Relaxed structures: Fm-3m Na2O(111) on F-43m BAs(111)A

3 cells of Na2O(111) on 4 of BAs(111)A, with [11-2] along [10-1]; the film is strained by +1.1% and +1.1% in the plane and −0.6% along its normal. The learned potential PET-MAD placed the film on the substrate, for up to three pairs of terminations. DFT then relaxed up to 6 Å on each side of the interface, with the rest of the substrate held and the rest of the film rigid, and the same atoms of each slab alone.

The interface (32 As, 32 B, 36 Na and 18 O atoms), relaxed in r2SCAN+rVV10:
118
Lattice="6.7606 0 0 3.3803 5.8548 0 0 0 53.76" pbc="T T F"
B 6.76 1.955 6.872
As 3.384 3.907 7.341
As 1.657 1.001 7.627
As 5.11 0.999 7.622
As 6.763 3.866 7.629
B 3.383 2.045 8.223
B 4.994 4.835 8.224
B 8.534 4.835 8.223
B 6.766 1.957 8.626
As 3.384 1.963 10.355
As 5.066 4.878 10.356
As 8.46 4.877 10.355
As 6.762 1.953 10.564
B 3.382 0.001 11.056
B 1.716 2.942 11.102
B 5.048 2.944 11.103
B 3.382 5.826 11.103
As 0 0 13.16
As 3.38 0 13.16
As 1.69 2.927 13.16
As 5.07 2.927 13.16
B 1.69 0.976 13.85
B 5.07 0.976 13.85
B 3.38 3.903 13.85
B 6.761 3.903 13.85
As 1.69 0.976 15.92
As 5.07 0.976 15.92
As 3.38 3.903 15.92
As 6.761 3.903 15.92
B 3.38 1.952 16.61
B 6.761 1.952 16.61
B 5.07 4.879 16.61
B 8.451 4.879 16.61
As 3.38 1.952 18.68
As 6.761 1.952 18.68
As 5.07 4.879 18.68
As 8.451 4.879 18.68
B 0 0 19.37
B 3.38 0 19.37
B 1.69 2.927 19.37
B 5.07 2.927 19.37
As 0 0 21.44
As 3.38 0 21.44
As 1.69 2.927 21.44
As 5.07 2.927 21.44
B 1.69 0.976 22.13
B 5.07 0.976 22.13
B 3.38 3.903 22.13
B 6.761 3.903 22.13
As 1.684 0.965 24.193
As 5.091 0.974 24.194
As 3.376 3.918 24.194
As 6.763 3.905 24.223
B 3.387 1.952 24.787
B 6.777 1.948 24.904
B 5.06 4.875 24.9
B 8.453 4.893 24.91
As 3.393 1.956 26.88
As 6.798 1.829 27.067
As 4.969 4.928 27.056
As 8.58 4.971 27.08
B 5.168 2.955 27.195
B 8.405 2.995 27.186
B 6.758 5.778 27.215
Na 0.122 0.029 29.506
Na 6.902 3.933 29.619
Na 3.535 1.994 29.783
O 2.435 0.039 30.445
O 5.765 2.012 30.467
O 2.39 3.913 30.472
Na 4.696 0.011 31.209
Na 1.239 1.967 31.201
Na 4.658 3.988 31.208
Na 2.427 0.047 32.806
Na 5.777 2.003 32.809
Na 2.406 3.923 32.812
O 4.668 0.039 33.586
O 1.282 1.985 33.584
O 4.665 3.95 33.585
Na 0.159 0.04 34.358
Na 3.54 1.991 34.367
Na 6.919 3.944 34.363
Na 4.666 0.04 35.947
Na 1.286 1.992 35.947
Na 4.666 3.944 35.947
O 0.16 0.04 36.725
O 3.541 1.992 36.725
O 6.921 3.944 36.725
Na 2.413 0.041 37.506
Na 5.793 1.992 37.506
Na 2.413 3.944 37.506
Na 0.159 0.04 39.08
Na 3.539 1.992 39.08
Na 6.92 3.944 39.08
O 2.414 0.04 39.858
O 5.794 1.992 39.858
O 2.414 3.944 39.858
Na 4.667 0.041 40.639
Na 1.286 1.992 40.639
Na 4.667 3.944 40.639
Na 2.413 0.04 42.213
Na 5.793 1.992 42.213
Na 2.413 3.944 42.213
O 4.67 0.04 42.989
O 1.29 1.992 42.989
O 4.67 3.943 42.989
Na 0.159 0.04 43.757
Na 3.539 1.991 43.757
Na 6.919 3.943 43.757
Na 4.67 0.042 45.332
Na 1.29 1.993 45.332
Na 4.67 3.945 45.332
O 0.162 0.042 46.127
O 3.542 1.994 46.127
O 6.923 3.945 46.127
Na 2.416 0.04 46.937
Na 5.796 1.992 46.937
Na 2.416 3.943 46.937

The strained slab of Fm-3m Na2O(111) alone (36 Na and 18 O atoms), relaxed in r2SCAN+rVV10:
54
Lattice="6.7606 0 0 3.3803 5.8548 0 0 0 30.72" pbc="T T F"
Na 0.18 0.046 6.709
Na 3.56 1.998 6.709
Na 6.94 3.95 6.709
O 2.433 0.047 7.509
O 5.814 1.998 7.509
O 2.433 3.95 7.509
Na 4.687 0.047 8.289
Na 1.307 1.998 8.289
Na 4.687 3.95 8.289
Na 2.433 0.048 9.869
Na 5.813 2 9.869
Na 2.433 3.951 9.869
O 4.686 0.048 10.653
O 1.306 2 10.653
O 4.686 3.951 10.653
Na 0.179 0.049 11.43
Na 3.56 2 11.43
Na 6.94 3.952 11.43
Na 4.686 0.05 13.008
Na 1.306 2.002 13.008
Na 4.686 3.953 13.008
O 0.18 0.05 13.786
O 3.56 2.002 13.786
O 6.941 3.953 13.786
Na 2.433 0.05 14.567
Na 5.813 2.002 14.567
Na 2.433 3.954 14.567
Na 0.179 0.05 16.141
Na 3.559 2.002 16.141
Na 6.939 3.953 16.141
O 2.433 0.05 16.919
O 5.814 2.002 16.919
O 2.433 3.953 16.919
Na 4.686 0.05 17.7
Na 1.306 2.002 17.7
Na 4.686 3.954 17.7
Na 2.432 0.05 19.274
Na 5.813 2.002 19.274
Na 2.432 3.953 19.274
O 4.689 0.05 20.05
O 1.309 2.001 20.05
O 4.689 3.953 20.05
Na 0.178 0.049 20.818
Na 3.559 2.001 20.818
Na 6.939 3.952 20.818
Na 4.69 0.051 22.393
Na 1.309 2.003 22.393
Na 4.69 3.954 22.393
O 0.182 0.052 23.188
O 3.562 2.003 23.188
O 6.942 3.955 23.188
Na 2.436 0.05 23.998
Na 5.816 2.001 23.998
Na 2.436 3.953 23.998

The interface (32 As, 32 B, 36 Na and 18 O atoms), relaxed in r2SCAN+rVV10:
118
Lattice="6.7606 0 0 3.3803 5.8548 0 0 0 56" pbc="T T F"
As 1.729 0.989 7.345
As 5.045 1.001 7.345
As 3.383 3.866 7.346
B 3.382 1.95 8.335
B 6.767 1.071 8.516
B 4.311 5.318 8.519
B 9.213 5.317 8.517
As 6.762 1.909 10.405
As 3.379 1.951 10.379
As 5.034 4.903 10.405
As 8.489 4.901 10.405
B 3.38 0.003 11.063
B 1.695 2.923 11.064
B 5.065 2.924 11.063
B 0 0 11.218
As 0 0 13.178
As 3.38 0 13.178
As 1.69 2.927 13.178
As 5.07 2.927 13.178
B 1.69 0.976 13.868
B 5.07 0.976 13.868
B 3.38 3.903 13.868
B 6.761 3.903 13.868
As 1.69 0.976 15.938
As 5.07 0.976 15.938
As 3.38 3.903 15.938
As 6.761 3.903 15.938
B 3.38 1.952 16.628
B 6.761 1.952 16.628
B 5.07 4.879 16.628
B 8.451 4.879 16.628
As 3.38 1.952 18.698
As 6.761 1.952 18.698
As 5.07 4.879 18.698
As 8.451 4.879 18.698
B 0 0 19.389
B 3.38 0 19.389
B 1.69 2.927 19.389
B 5.07 2.927 19.389
As 0 0 21.459
As 3.38 0 21.459
As 1.69 2.927 21.459
As 5.07 2.927 21.459
B 1.69 0.976 22.148
B 5.07 0.976 22.148
B 3.38 3.903 22.148
B 6.761 3.903 22.148
As 1.716 0.962 24.212
As 5.044 0.96 24.212
As 6.759 3.933 24.212
As 3.38 3.902 24.274
B 6.76 1.951 24.672
B 3.381 1.957 24.976
B 5.064 4.878 24.975
B 8.455 4.875 24.974
As 6.759 1.952 26.618
As 3.384 1.972 27.182
As 5.05 4.874 27.181
As 8.463 4.863 27.18
B 3.379 0.001 27.391
B 6.751 0.222 27.71
B 5.265 2.823 27.712
B 8.259 2.809 27.714
As 6.756 1.949 29.233
Na 2.234 1.949 31.319
Na 5.586 3.897 31.313
Na 8.982 5.831 31.311
O 4.454 1.938 32.191
O 7.861 3.911 32.191
O 4.484 5.828 32.191
Na 6.726 1.941 32.899
Na 6.726 5.843 32.944
Na 3.346 3.893 32.951
Na 4.475 1.94 34.531
Na 7.846 3.889 34.532
Na 4.469 5.85 34.531
O 6.723 1.942 35.313
O 3.342 3.894 35.324
O 6.723 5.845 35.324
Na 2.217 1.942 36.094
Na 5.595 3.895 36.093
Na 8.976 5.845 36.093
Na 6.72 1.943 37.681
Na 3.34 3.894 37.681
Na 6.72 5.846 37.681
O 2.214 1.943 38.459
O 5.594 3.894 38.459
O 8.975 5.846 38.459
Na 4.467 1.943 39.239
Na 7.847 3.895 39.239
Na 4.467 5.846 39.239
Na 2.213 1.943 40.814
Na 5.593 3.894 40.814
Na 8.973 5.846 40.814
O 4.467 1.943 41.592
O 7.848 3.894 41.592
O 4.468 5.846 41.592
Na 6.721 1.943 42.373
Na 3.34 3.895 42.373
Na 6.721 5.846 42.373
Na 4.466 1.943 43.947
Na 7.847 3.894 43.947
Na 4.466 5.846 43.947
O 6.724 1.943 44.723
O 3.343 3.894 44.723
O 6.724 5.846 44.723
Na 2.213 1.942 45.491
Na 5.593 3.894 45.491
Na 8.973 5.845 45.491
Na 6.724 1.944 47.066
Na 3.344 3.896 47.066
Na 6.724 5.847 47.066
O 2.216 1.944 47.861
O 5.596 3.896 47.861
O 8.976 5.848 47.861
Na 4.47 1.943 48.67
Na 7.85 3.894 48.67
Na 4.47 5.846 48.67
